Relaxed point defects in Mg2GeSiN4 (Pmn21)

Each is one defect in a periodic cell, named by the atoms that it adds and removes. Nearby atoms may have rearranged, and its site needn't be the most stable one. Unless it was free, the lattice is the bulk crystal's, which may come from another functional.

Pt in place of one Si atom (Ge8Mg16N32PtSi7, charge -2, atomic moments summing to 1.6 μB), loosely relaxed in r2SCAN:
64
Lattice="6.137 5.7014 -5.0826 6.137 -5.7014 -5.0826 -6.137 5.7014 -5.0826" pbc="T T T"
Mg 4.582 4.727 -12.721
N 4.515 6.746 -12.283
N 3.069 3.535 -12.072
N 6.137 3.667 -11.953
Mg 4.642 0.988 -10.201
Mg 7.633 0.986 -10.2
Ge 3.066 3.701 -10.215
Si 6.137 3.785 -10.216
Mg 1.528 6.62 -10.163
Mg 4.612 6.68 -10.179
Mg 1.576 0.911 -10.135
Mg 10.7 0.912 -10.137
N 1.463 4.611 -9.721
N 4.655 4.645 -9.74
N 0 7.814 -9.563
N 0.001 2.093 -9.547
N 6.137 2.208 -9.523
N 3.086 2.055 -9.403
N 9.189 2.053 -9.403
N 3.045 7.705 -9.405
Si 3.085 1.935 -7.682
Si 9.189 1.934 -7.681
Ge 0.001 1.969 -7.672
Ge 6.137 1.986 -7.675
Si 3.073 7.635 -7.667
Ge 0.001 7.698 -7.691
Mg 1.555 -0.975 -7.639
Mg 4.61 -0.991 -7.645
Mg 7.664 -0.991 -7.642
Mg 4.603 4.744 -7.644
Mg -1.561 4.765 -7.601
Mg 1.559 4.764 -7.605
N 1.623 1.043 -7.201
N 4.549 1.06 -7.164
N 7.725 1.06 -7.163
N -1.59 6.793 -7.205
N 1.592 6.791 -7.204
N 4.486 6.734 -7.123
N 3.068 -2.166 -6.99
N -3.091 3.531 -7
N 3.089 3.531 -7
N 0 3.68 -7.041
N 6.136 3.655 -6.877
N 6.137 -2.099 -6.844
Ge 3.072 -2.002 -5.132
Si 6.135 -1.997 -5.118
Mg 4.61 0.919 -5.082
Mg 1.526 0.978 -5.096
Ge -3.174 3.67 -5.129
Ge 3.171 3.669 -5.129
Si 6.135 3.721 -5.142
Pt -0.002 4.374 -5.092
N 1.483 -1.057 -4.658
N 4.671 -1.089 -4.635
N -4.744 4.594 -4.626
N 4.74 4.595 -4.625
N -1.931 4.84 -4.548
N 1.927 4.837 -4.544
N 0.001 1.964 -4.394
N 3.092 2.003 -4.322
Mg 1.533 -0.958 -2.562
Ge 0.001 1.924 -2.61
Si 3.064 1.933 -2.584
N 1.652 1.032 -2.039

Pt in place of one Si atom (Ge8Mg16N32PtSi7, charge -4), relaxed in r2SCAN:
64
Lattice="6.137 5.7014 -5.0826 6.137 -5.7014 -5.0826 -6.137 5.7014 -5.0826" pbc="T T T"
Mg 4.547 4.715 -12.742
N 4.502 6.724 -12.303
N 3.036 3.527 -12.079
N 6.138 3.684 -11.974
Mg 4.678 0.99 -10.166
Mg 7.596 0.989 -10.165
Si 0 3.66 -10.151
Ge 3.046 3.706 -10.22
Si 6.137 3.827 -10.237
Mg 1.532 6.578 -10.159
Mg 4.622 6.717 -10.201
Mg 1.621 0.853 -10.118
Mg 10.654 0.854 -10.118
N 4.643 4.673 -9.769
N 1.462 4.591 -9.678
N 0 2.015 -9.582
N 0 7.774 -9.57
N 6.137 2.285 -9.519
N 3.098 2.062 -9.41
N 9.175 2.061 -9.41
N 3.037 7.684 -9.402
Mg 1.591 -0.986 -7.66
Mg 4.684 -0.999 -7.741
Mg 7.59 -0.999 -7.742
Si 3.091 1.918 -7.69
Ge 6.137 1.95 -7.69
Si 9.183 1.918 -7.69
Ge 0 1.994 -7.695
Mg 4.603 4.725 -7.67
Si 3.07 7.62 -7.661
Ge 0 7.694 -7.69
Mg -1.538 4.722 -7.483
Mg 1.537 4.722 -7.482
N 1.635 1.023 -7.221
N 4.543 1.05 -7.151
N 7.731 1.049 -7.151
N -1.582 6.798 -7.19
N 1.582 6.797 -7.189
N -0.001 3.635 -7.072
N 4.459 6.696 -7.102
N 3.101 -2.175 -6.996
N -3.125 3.504 -7.014
N 3.124 3.504 -7.015
N 6.137 3.632 -6.89
N 6.137 -2.148 -6.782
Si 6.136 3.684 -5.154
Ge 3.09 -1.995 -5.137
Mg 4.605 0.877 -5.076
Mg 1.514 1.015 -5.118
Ge -3.194 3.657 -5.144
Ge 3.192 3.656 -5.145
Pt -0.001 4.58 -4.807
N 1.492 -1.029 -4.686
N 4.674 -1.11 -4.596
N -4.772 4.542 -4.625
N 4.769 4.542 -4.625
N -2.055 4.881 -4.59
N 2.051 4.879 -4.592
N 0 1.93 -4.326
N 3.099 1.982 -4.319
Mg 1.534 -0.976 -2.587
Ge 0 1.894 -2.554
Si 3.067 1.918 -2.578
N 1.678 0.995 -2.019

Pt in place of one Si atom (Ge8Mg16N32PtSi7, charge -3, atomic moments summing to 0.7 μB), loosely relaxed in r2SCAN:
64
Lattice="6.137 5.7014 -5.0826 6.137 -5.7014 -5.0826 -6.137 5.7014 -5.0826" pbc="T T T"
Mg 4.574 4.729 -12.724
N 4.522 6.748 -12.289
N 3.049 3.543 -12.088
N 6.14 3.674 -11.962
Mg 4.648 0.997 -10.201
Mg 7.613 0.976 -10.191
Ge 3.054 3.713 -10.226
Si 6.14 3.803 -10.227
Mg 1.528 6.597 -10.176
Mg 4.616 6.708 -10.187
Mg 1.597 0.889 -10.121
Mg 10.694 0.894 -10.12
N 4.653 4.664 -9.764
N 1.468 4.609 -9.689
N 0 7.794 -9.576
N 0.008 2.08 -9.541
N 6.137 2.24 -9.523
N 3.094 2.065 -9.418
N 9.182 2.052 -9.405
N 3.034 7.697 -9.401
Mg 7.629 -1.015 -7.765
Mg 4.623 -0.999 -7.676
Si 3.102 1.926 -7.698
Si 9.194 1.927 -7.685
Ge 0.019 2.008 -7.657
Ge 6.141 1.979 -7.681
Mg 4.621 4.745 -7.668
Si 3.069 7.631 -7.661
Ge 0 7.699 -7.699
Mg 1.569 -0.975 -7.647
Mg -1.532 4.743 -7.525
Mg 1.587 4.752 -7.527
N 1.641 1.038 -7.209
N 7.73 1.042 -7.18
N 4.558 1.05 -7.164
N -1.59 6.803 -7.208
N 1.585 6.803 -7.198
N 4.475 6.724 -7.108
N 3.079 -2.168 -6.984
N -3.105 3.518 -6.998
N 3.144 3.513 -7.031
N 0.042 3.688 -7.019
N 6.145 3.65 -6.881
N 6.14 -2.107 -6.819
Ge 3.192 3.66 -5.161
Ge 3.08 -2 -5.126
Si 6.145 -2.003 -5.095
Mg 4.607 0.896 -5.078
Mg 1.52 1 -5.104
Ge -3.218 3.667 -5.127
Si 6.123 3.708 -5.145
Pt -0.088 4.505 -4.963
N 1.488 -1.042 -4.666
N 1.968 4.826 -4.655
N 4.675 -1.101 -4.604
N -4.784 4.579 -4.62
N 4.747 4.576 -4.62
N -2.064 4.886 -4.55
N -0.001 1.961 -4.364
N 3.098 1.993 -4.33
Mg 1.541 -0.958 -2.568
Ge -0.001 1.918 -2.588
Si 3.065 1.934 -2.592
N 1.662 1.026 -2.029

Pt in place of one Si atom (Ge8Mg16N32PtSi7, charge -1, atomic moments summing to 2.4 μB), loosely relaxed in r2SCAN:
64
Lattice="6.137 5.7014 -5.0826 6.137 -5.7014 -5.0826 -6.137 5.7014 -5.0826" pbc="T T T"
Mg 4.593 4.726 -12.719
N 4.524 6.749 -12.281
N 3.077 3.532 -12.068
N 6.137 3.654 -11.95
Mg 4.591 1.006 -10.191
Mg 7.683 1.006 -10.192
Ge 3.066 3.708 -10.214
Si 6.137 3.763 -10.218
Mg 1.528 6.637 -10.165
Mg 4.6 6.676 -10.189
Mg 1.559 0.924 -10.146
Mg 10.716 0.923 -10.149
N 1.468 4.626 -9.734
N 4.668 4.641 -9.733
N -0.001 2.105 -9.576
N 0 7.824 -9.554
N 6.137 2.164 -9.536
N 3.063 2.062 -9.398
N 9.211 2.061 -9.399
N 3.054 7.722 -9.405
Si 3.077 1.941 -7.675
Si 9.198 1.942 -7.675
Ge 0 1.968 -7.705
Ge 6.136 1.983 -7.672
Si 3.069 7.637 -7.67
Ge -0.002 7.69 -7.688
Mg 1.545 -0.976 -7.637
Mg 4.584 -0.97 -7.609
Mg 7.687 -0.97 -7.612
Mg -1.566 4.746 -7.629
Mg 1.567 4.747 -7.626
Mg 4.607 4.736 -7.641
N 1.614 1.046 -7.2
N 4.543 1.069 -7.164
N 7.732 1.071 -7.165
N -1.592 6.77 -7.194
N 1.592 6.773 -7.196
N 0.001 3.673 -7.079
N 4.509 6.742 -7.149
N 3.059 -2.172 -6.984
N -3.092 3.538 -6.997
N 3.092 3.537 -6.997
N 6.137 -2.065 -6.856
N 6.138 3.652 -6.876
Ge 3.069 -1.994 -5.13
Si 6.138 -1.976 -5.124
Mg 4.608 0.936 -5.081
Mg 1.538 0.974 -5.109
Ge -3.173 3.689 -5.132
Ge 3.17 3.69 -5.133
Si 6.137 3.727 -5.141
Pt -0.005 4.077 -5.019
N 4.668 -1.077 -4.653
N 1.467 -1.061 -4.649
N -4.738 4.611 -4.628
N 4.737 4.61 -4.629
N -1.872 4.819 -4.54
N 1.865 4.818 -4.544
N 0.002 2.028 -4.389
N 3.082 2.021 -4.323
Mg 1.53 -0.963 -2.557
Si 3.071 1.937 -2.588
Ge 0.001 1.953 -2.555
N 1.632 1.042 -2.065

Pt in place of one Si atom (Ge8Mg16N32PtSi7, charge +1, atomic moments summing to 0.8 μB), loosely relaxed in r2SCAN:
64
Lattice="6.137 5.7014 -5.0826 6.137 -5.7014 -5.0826 -6.137 5.7014 -5.0826" pbc="T T T"
Mg 4.598 4.722 -12.711
N 4.523 6.746 -12.28
N 3.073 3.543 -12.071
N 6.135 3.657 -11.939
Mg 1.544 0.952 -10.161
Mg 10.724 0.952 -10.161
Mg 4.586 1.056 -10.196
Mg 7.683 1.055 -10.196
Ge 3.066 3.71 -10.213
Si 6.134 3.759 -10.208
Mg 4.554 6.611 -10.208
Mg 1.523 6.676 -10.152
N 1.458 4.642 -9.758
N 4.662 4.626 -9.719
N -0.003 2.137 -9.564
N 6.134 2.161 -9.526
N -0.002 7.859 -9.537
N 3.048 2.065 -9.394
N 9.219 2.064 -9.394
N 3.082 7.752 -9.408
Ge -0.002 1.903 -7.715
Si 3.067 1.956 -7.669
Ge 6.134 2.001 -7.663
Si 9.202 1.955 -7.668
Mg -1.57 4.767 -7.675
Mg 1.563 4.766 -7.675
Ge -0.002 7.704 -7.678
Si 3.07 7.654 -7.674
Mg 1.533 -0.979 -7.63
Mg 4.6 4.736 -7.633
Mg 4.57 -0.926 -7.532
Mg 7.698 -0.925 -7.528
N 1.61 1.044 -7.197
N 4.531 1.098 -7.154
N 7.737 1.099 -7.154
N -1.602 6.772 -7.2
N 1.598 6.772 -7.2
N 4.522 6.755 -7.173
N 3.058 -2.158 -6.989
N -3.057 3.562 -6.988
N -0.005 3.627 -6.995
N 3.05 3.563 -6.987
N 6.134 -2.055 -6.894
N 6.134 3.667 -6.865
Si 6.134 -1.957 -5.151
Ge 3.063 -1.992 -5.131
Mg 1.578 0.909 -5.125
Mg 4.609 0.975 -5.069
Ge -3.142 3.706 -5.134
Ge 3.139 3.705 -5.133
Si 6.134 3.75 -5.138
Pt -0.001 3.848 -5.06
N 4.671 -1.061 -4.677
N 1.468 -1.075 -4.636
N -4.704 4.642 -4.63
N 4.698 4.642 -4.63
N -0.002 1.974 -4.451
N -1.675 4.804 -4.547
N 1.669 4.802 -4.545
N 3.05 2.05 -4.325
Si 3.062 1.952 -2.59
Mg 1.531 -0.964 -2.55
Ge -0.003 1.947 -2.541
N 1.609 1.055 -2.089

Cu in place of one Si atom (CuGe8Mg16N32Si7, charge -3), loosely relaxed in r2SCAN:
64
Lattice="6.137 5.7014 -5.0826 6.137 -5.7014 -5.0826 -6.137 5.7014 -5.0826" pbc="T T T"
Mg 4.58 4.734 -12.731
N 4.514 6.747 -12.292
N 3.069 3.537 -12.073
N 6.137 3.666 -11.959
Mg 4.6 0.978 -10.189
Mg 7.673 0.978 -10.188
Ge 3.058 3.718 -10.215
Si 6.136 3.772 -10.223
Mg 1.536 6.632 -10.169
Mg 4.628 6.714 -10.186
Mg 1.57 0.911 -10.13
Mg 10.705 0.911 -10.13
N 1.47 4.628 -9.712
N 4.667 4.648 -9.738
N 0 2.091 -9.588
N 0 7.815 -9.568
N 6.136 2.171 -9.542
N 3.078 2.068 -9.405
N 9.196 2.068 -9.405
N 3.048 7.723 -9.401
Mg 4.618 -0.996 -7.696
Mg 7.655 -0.996 -7.697
Si 3.08 1.941 -7.68
Si 9.194 1.941 -7.68
Ge -0.001 2.034 -7.694
Ge 6.138 1.98 -7.675
Si 3.067 7.636 -7.667
Ge 0 7.695 -7.697
Mg 1.557 -0.966 -7.648
Mg -1.539 4.726 -7.551
Mg 1.539 4.726 -7.551
Mg 4.6 4.745 -7.639
N 1.623 1.047 -7.209
N 4.549 1.06 -7.171
N 7.726 1.06 -7.171
N -1.582 6.785 -7.195
N 1.583 6.785 -7.195
N 4.478 6.734 -7.118
N 3.067 -2.164 -6.99
N -3.11 3.529 -7.001
N 3.11 3.529 -7
N 0 3.675 -7.038
N 6.137 3.654 -6.886
N 6.137 -2.074 -6.839
Ge 3.078 -1.984 -5.132
Si 6.137 -1.981 -5.109
Mg 4.601 0.93 -5.086
Mg 1.508 1.012 -5.103
Ge -3.121 3.717 -5.123
Ge 3.119 3.717 -5.121
Si 6.138 3.728 -5.145
Cu -0.002 4.034 -5.008
N 1.469 -1.054 -4.655
N 4.666 -1.074 -4.63
N -4.74 4.595 -4.63
N 4.74 4.593 -4.631
N -1.836 4.827 -4.577
N 1.832 4.827 -4.578
N -0.001 2.018 -4.366
N 3.088 2.021 -4.319
Mg 1.537 -0.956 -2.555
Ge -0.001 1.942 -2.583
Si 3.071 1.933 -2.585
N 1.659 1.033 -2.036

Cu in place of one Si atom (CuGe8Mg16N32Si7, charge -1, atomic moments summing to 1.7 μB), loosely relaxed in r2SCAN:
64
Lattice="6.137 5.7014 -5.0826 6.137 -5.7014 -5.0826 -6.137 5.7014 -5.0826" pbc="T T T"
Mg 4.594 4.73 -12.718
N 4.526 6.751 -12.284
N 3.066 3.548 -12.075
N 6.137 3.661 -11.946
Mg 4.59 1.002 -10.186
Mg 7.683 1.001 -10.185
Ge 3.058 3.712 -10.212
Si 6.137 3.757 -10.212
Mg 4.597 6.645 -10.193
Mg 1.535 6.657 -10.16
Mg 1.547 0.938 -10.144
Mg 10.727 0.939 -10.144
N 1.462 4.634 -9.721
N 4.663 4.626 -9.724
N 0 2.13 -9.562
N 0 7.84 -9.552
N 6.136 2.155 -9.535
N 3.062 2.06 -9.398
N 9.21 2.06 -9.4
N 3.074 7.742 -9.407
Ge 0 1.987 -7.686
Si 3.071 1.951 -7.67
Ge 6.138 1.99 -7.668
Si 9.202 1.951 -7.672
Si 3.073 7.65 -7.672
Ge 0.002 7.702 -7.688
Mg 1.543 -0.97 -7.635
Mg 4.598 -0.958 -7.646
Mg 7.677 -0.959 -7.647
Mg -1.55 4.748 -7.598
Mg 1.549 4.748 -7.596
Mg 4.601 4.742 -7.629
N 1.611 1.049 -7.199
N 4.538 1.074 -7.168
N 7.737 1.073 -7.167
N -1.592 6.785 -7.196
N 1.595 6.784 -7.194
N 4.509 6.754 -7.145
N 3.071 -2.152 -6.993
N -3.081 3.546 -6.993
N 3.082 3.547 -6.993
N -0.001 3.665 -6.982
N 6.137 -2.055 -6.874
N 6.138 3.659 -6.873
Ge 3.078 -1.99 -5.13
Si 6.137 -1.959 -5.136
Mg 1.539 0.944 -5.107
Mg 4.601 0.957 -5.078
Ge -3.088 3.725 -5.125
Ge 3.089 3.724 -5.125
Si 6.136 3.744 -5.138
Cu -0.001 3.776 -5.062
N 1.473 -1.076 -4.641
N 4.674 -1.066 -4.641
N -4.706 4.619 -4.631
N 4.704 4.62 -4.632
N -1.659 4.776 -4.608
N 1.657 4.773 -4.611
N -0.002 1.976 -4.408
N 3.062 2.041 -4.322
Si 3.063 1.947 -2.588
Ge -0.001 1.951 -2.572
Mg 1.537 -0.959 -2.546
N 1.627 1.053 -2.061

Cu in place of one Si atom (CuGe8Mg16N32Si7, charge +1, atomic moments summing to 1.5 μB), loosely relaxed in r2SCAN:
64
Lattice="6.137 5.7014 -5.0826 6.137 -5.7014 -5.0826 -6.137 5.7014 -5.0826" pbc="T T T"
Mg 4.585 4.64 -12.722
N 4.509 6.669 -12.43
N 3.039 3.529 -12.034
N 6.137 3.629 -11.929
Mg 4.621 6.728 -10.338
Mg 4.608 1.061 -10.196
Mg 7.665 1.061 -10.197
Ge 3.066 3.749 -10.184
Si 6.136 3.786 -10.203
Mg 1.697 0.827 -10.051
Mg 10.578 0.827 -10.051
Mg 1.562 6.649 -10.099
N 0 2.082 -9.787
N 4.679 4.715 -9.746
N 1.453 4.624 -9.617
N 6.137 2.198 -9.498
N 0 7.804 -9.542
N 3.096 2.104 -9.396
N 9.177 2.103 -9.396
N 3.172 7.728 -9.384
Ge 0 1.753 -7.906
Si 3.105 1.939 -7.686
Si 9.169 1.939 -7.686
Ge 0 7.682 -7.685
Mg 1.552 -1.062 -7.639
Mg 4.551 -0.933 -7.633
Mg 7.722 -0.933 -7.634
Ge 6.137 1.98 -7.634
Mg 4.599 4.715 -7.641
Si 3.092 7.647 -7.649
Mg -1.53 4.71 -7.486
Mg 1.53 4.71 -7.486
N 1.629 0.967 -7.347
N -1.608 6.767 -7.204
N 1.608 6.767 -7.204
N 4.536 1.069 -7.12
N 7.739 1.069 -7.12
N 4.53 6.728 -7.103
N 3.097 -2.172 -6.951
N -3.061 3.514 -6.974
N 3.06 3.514 -6.974
N 0 3.317 -6.885
N 6.137 3.654 -6.87
N 6.137 -1.97 -6.84
N -0.001 2.719 -5.639
Mg 1.516 1.026 -5.256
Ge 3.069 -1.952 -5.101
Si 6.136 -1.866 -5.089
Ge -3.115 3.703 -5.111
Ge 3.113 3.703 -5.111
Si 6.136 3.704 -5.138
Mg 4.574 0.947 -5.016
N 1.456 -0.986 -4.662
Cu -0.002 4.363 -4.709
N -4.719 4.552 -4.62
N 4.716 4.552 -4.62
N -1.796 4.846 -4.584
N 1.792 4.845 -4.585
N 4.682 -1.078 -4.534
N 2.964 2.027 -4.301
Mg 1.537 -0.986 -2.558
Si 3.045 1.946 -2.566
N 1.607 1.027 -2.02
Ge 0 1.914 -1.847

Cu in place of one Si atom (CuGe8Mg16N32Si7, charge -2, atomic moments summing to 0.9 μB), relaxed in r2SCAN:
64
Lattice="6.137 5.7014 -5.0826 6.137 -5.7014 -5.0826 -6.137 5.7014 -5.0826" pbc="T T T"
Mg 4.591 4.734 -12.724
N 4.521 6.752 -12.285
N 3.071 3.546 -12.072
N 6.137 3.664 -11.949
Mg 4.587 0.988 -10.18
Mg 7.686 0.989 -10.18
Ge 3.058 3.712 -10.211
Si 6.137 3.764 -10.214
Mg 1.534 6.646 -10.161
Mg 4.605 6.678 -10.182
Mg 1.556 0.926 -10.136
Mg 10.718 0.926 -10.136
N 1.463 4.63 -9.719
N 4.662 4.634 -9.73
N 0 2.116 -9.572
N 0 7.827 -9.555
N 6.137 2.159 -9.539
N 3.066 2.065 -9.396
N 9.207 2.065 -9.396
N 3.052 7.734 -9.4
Mg 4.593 -0.972 -7.671
Mg 7.68 -0.972 -7.671
Si 3.079 1.949 -7.669
Si 9.196 1.949 -7.669
Ge 0 2.004 -7.689
Ge 6.137 1.989 -7.671
Si 3.069 7.644 -7.668
Ge 0 7.698 -7.687
Mg 1.546 -0.967 -7.641
Mg -1.553 4.74 -7.575
Mg 1.553 4.74 -7.575
Mg 4.602 4.748 -7.632
N 1.617 1.051 -7.203
N 4.546 1.066 -7.166
N 7.729 1.067 -7.166
N -1.588 6.785 -7.189
N 1.589 6.785 -7.189
N 4.497 6.75 -7.129
N 3.065 -2.156 -6.989
N -3.101 3.54 -6.992
N 3.101 3.54 -6.991
N 0 3.673 -7.018
N 6.137 -2.059 -6.873
N 6.137 3.658 -6.877
Ge 3.078 -1.989 -5.129
Si 6.137 -1.969 -5.135
Mg 4.603 0.944 -5.079
Mg 1.531 0.977 -5.1
Ge -3.102 3.726 -5.114
Ge 3.1 3.727 -5.114
Si 6.136 3.737 -5.137
Cu -0.001 3.868 -5.104
N 1.474 -1.067 -4.647
N 4.673 -1.071 -4.636
N -4.725 4.607 -4.632
N 4.724 4.607 -4.632
N -1.733 4.792 -4.602
N 1.73 4.792 -4.602
N 0 1.97 -4.402
N 3.084 2.033 -4.318
Ge 0 1.947 -2.603
Si 3.068 1.942 -2.585
Mg 1.534 -0.953 -2.549
N 1.641 1.049 -2.046

Cu in place of one Si atom (CuGe20Mg40N80Si19, atomic moments summing to 2.4 μB), relaxed in r2SCAN:
160
Lattice="12.274 0 0 0 -11.4028 -5.0826 6.137 5.7014 -10.1653" pbc="T T T"
Si 9.207 -3.751 -12.759
Si 15.34 -3.752 -12.76
Ge 6.137 -3.716 -12.767
Ge 12.274 -3.717 -12.752
Mg 7.676 -6.663 -12.707
Mg 10.74 -6.665 -12.706
Mg 13.809 -6.665 -12.707
Mg 16.874 -6.663 -12.707
Mg 10.744 -0.962 -12.705
Mg 13.803 -0.962 -12.705
Mg 7.704 -0.938 -12.702
Mg 16.843 -0.938 -12.703
N 7.741 -4.636 -12.267
N 10.668 -4.642 -12.263
N 13.879 -4.642 -12.263
N 16.806 -4.636 -12.268
N 9.219 -2.156 -12.077
N 15.328 -2.156 -12.078
N 6.137 -2.01 -12.066
N 12.274 -2.051 -11.949
Ge 9.206 -7.693 -10.209
Si 12.274 -7.656 -10.211
Ge 15.342 -7.693 -10.209
Si 6.137 -7.648 -10.211
Mg 10.745 -4.752 -10.164
Mg 13.803 -4.751 -10.164
Mg 4.592 -4.743 -10.181
Mg 7.683 -4.743 -10.18
Ge 9.256 -1.998 -10.211
Si 12.274 -1.963 -10.216
Ge 15.292 -1.998 -10.212
Cu 6.136 -1.876 -10.167
Mg 7.679 0.997 -10.176
Mg 10.74 0.956 -10.157
Mg 13.808 0.956 -10.157
Mg 16.868 0.998 -10.177
Ge 9.21 3.723 -10.209
Ge 15.339 3.723 -10.209
Si 6.137 3.758 -10.213
Si 12.274 3.752 -10.212
N 4.67 -6.766 -9.719
N 7.603 -6.766 -9.718
N 10.811 -6.771 -9.717
N 13.737 -6.771 -9.717
N 10.842 -1.07 -9.719
N 13.706 -1.07 -9.719
N 4.495 -0.984 -9.686
N 7.778 -0.984 -9.685
N 7.601 4.642 -9.72
N 10.814 4.643 -9.72
N 13.734 4.643 -9.721
N 16.947 4.642 -9.72
N 6.138 -3.633 -9.475
N 12.274 -3.563 -9.534
N 6.137 2.158 -9.531
N 12.274 2.151 -9.535
N 9.21 -3.668 -9.399
N 15.339 -3.668 -9.4
N 9.213 2.06 -9.402
N 15.335 2.06 -9.402
Si 3.07 -9.449 -7.672
Ge 6.138 -9.406 -7.668
Si 9.205 -9.45 -7.672
Ge 12.275 -9.408 -7.667
Si 3.066 -3.752 -7.664
Si 9.208 -3.752 -7.663
Ge 12.274 -3.712 -7.666
Ge 6.137 1.995 -7.666
Si 9.206 1.955 -7.671
Ge 12.274 1.991 -7.671
Si 15.342 1.955 -7.671
Mg 4.599 -6.659 -7.622
Mg 7.675 -6.659 -7.622
Mg 10.738 -6.661 -7.62
Mg 13.81 -6.661 -7.62
Ge 6.137 -3.723 -7.619
Mg 4.589 -0.961 -7.611
Mg 7.685 -0.961 -7.611
Mg 10.738 -0.961 -7.626
Mg 13.811 -0.962 -7.626
N 4.521 -4.641 -7.151
N 7.753 -4.641 -7.15
N 10.672 -4.637 -7.175
N 13.876 -4.637 -7.176
N 4.533 1.073 -7.173
N 7.741 1.073 -7.172
N 10.668 1.066 -7.181
N 13.88 1.065 -7.181
N 3.069 -7.85 -6.993
N 9.205 -7.85 -6.993
N 3.062 -2.153 -6.984
N 9.212 -2.153 -6.984
N 9.207 3.555 -6.99
N 15.341 3.555 -6.99
N 6.137 -7.739 -6.861
N 12.274 -7.741 -6.861
N 6.137 -2.038 -6.856
N 12.274 -2.042 -6.865
N 6.137 3.664 -6.862
N 12.274 3.657 -6.861
Mg 1.535 -10.441 -5.088
Mg 4.607 -10.439 -5.083
Mg 7.667 -10.439 -5.083
Mg 10.739 -10.441 -5.088
Ge 3.068 -7.693 -5.128
Si 6.136 -7.652 -5.128
Ge 9.205 -7.693 -5.128
Si 12.274 -7.65 -5.126
Mg 1.532 -4.737 -5.08
Mg 4.601 -4.744 -5.061
Mg 7.672 -4.744 -5.061
Mg 10.742 -4.737 -5.08
Ge 3.067 -1.99 -5.123
Ge 9.207 -1.99 -5.123
Si 6.137 -1.947 -5.122
Si 12.274 -1.949 -5.133
Mg 4.606 0.964 -5.078
Mg 7.668 0.964 -5.078
Mg 10.743 0.961 -5.083
Mg 13.805 0.961 -5.083
N 1.468 -6.763 -4.64
N 4.673 -6.77 -4.633
N 7.6 -6.77 -4.633
N 10.805 -6.764 -4.641
N 4.672 -1.062 -4.634
N 7.601 -1.062 -4.634
N 10.811 -1.064 -4.637
N 13.736 -1.063 -4.637
N 6.137 -9.254 -4.452
N 12.274 -9.261 -4.468
N 12.274 -3.548 -4.453
N 6.136 -3.55 -4.446
N 12.274 2.148 -4.45
N 6.137 2.155 -4.45
N 3.069 -9.362 -4.326
N 9.205 -9.362 -4.326
N 3.068 -3.654 -4.317
N 9.206 -3.654 -4.317
N 3.068 2.043 -4.323
N 9.207 2.042 -4.323
Si 3.07 -3.741 -2.586
Ge 6.137 -3.708 -2.58
Si 9.204 -3.741 -2.586
Ge 12.275 -3.7 -2.591
Mg 1.538 -0.957 -2.542
Mg 4.603 -0.955 -2.539
Mg 7.673 -0.956 -2.539
Mg 10.738 -0.956 -2.541
N 1.604 -4.619 -2.099
N 4.53 -4.635 -2.094
N 7.744 -4.635 -2.094
N 10.67 -4.619 -2.1
N 1.607 1.068 -2.099
N 4.534 1.07 -2.096
N 7.741 1.069 -2.095
N 10.669 1.068 -2.099
N 3.072 -2.141 -1.908
N 9.203 -2.14 -1.908
N 6.137 -2.039 -1.78
N 12.275 -2.034 -1.781

Ag in place of one Si atom (AgGe8Mg16N32Si7, charge -3), loosely relaxed in r2SCAN:
64
Lattice="6.137 5.7014 -5.0826 6.137 -5.7014 -5.0826 -6.137 5.7014 -5.0826" pbc="T T T"
Mg 4.574 4.726 -12.749
N 4.516 6.741 -12.299
N 3.078 3.524 -12.068
N 6.138 3.666 -11.962
Mg 4.593 1.003 -10.192
Mg 7.681 1.003 -10.192
Ge 3.061 3.713 -10.219
Si 6.137 3.778 -10.227
Mg 1.536 6.63 -10.166
Mg 4.618 6.695 -10.195
Mg 1.596 0.885 -10.118
Mg 10.681 0.885 -10.119
N 1.47 4.626 -9.744
N 4.662 4.644 -9.742
N 0.001 2.062 -9.611
N 0 7.799 -9.569
N 6.137 2.18 -9.545
N 3.074 2.083 -9.392
N 9.2 2.082 -9.392
N 3.051 7.719 -9.402
Mg 1.565 -0.975 -7.667
Mg 4.6 -0.984 -7.65
Mg 7.674 -0.983 -7.651
Si 3.081 1.942 -7.674
Si 9.194 1.942 -7.673
Ge 0 2.012 -7.72
Ge 6.137 1.98 -7.681
Si 3.069 7.628 -7.666
Ge 0 7.692 -7.699
Mg -1.552 4.729 -7.605
Mg 1.553 4.729 -7.603
Mg 4.601 4.743 -7.643
N 1.623 1.039 -7.217
N 4.552 1.073 -7.157
N 7.723 1.074 -7.157
N 0 3.68 -7.159
N -1.581 6.776 -7.2
N 1.582 6.776 -7.2
N 4.471 6.724 -7.107
N 3.059 -2.178 -6.984
N -3.103 3.534 -6.992
N 3.103 3.534 -6.993
N 6.137 3.651 -6.896
N 6.137 -2.092 -6.848
Si 6.135 3.707 -5.156
Ge 3.075 -1.989 -5.136
Si 6.137 -2.002 -5.116
Mg 4.601 0.929 -5.084
Mg 1.519 0.993 -5.113
Ge -3.158 3.712 -5.118
Ge 3.154 3.712 -5.118
Ag -0.005 4.212 -4.945
N 1.474 -1.058 -4.659
N 4.666 -1.075 -4.662
N -4.767 4.574 -4.637
N 4.763 4.574 -4.637
N -2.026 4.927 -4.487
N 2.017 4.924 -4.49
N 0 1.924 -4.345
N 3.086 2.017 -4.319
Mg 1.535 -0.958 -2.56
Ge 0.001 1.913 -2.57
Si 3.069 1.926 -2.584
N 1.667 1.022 -2.023
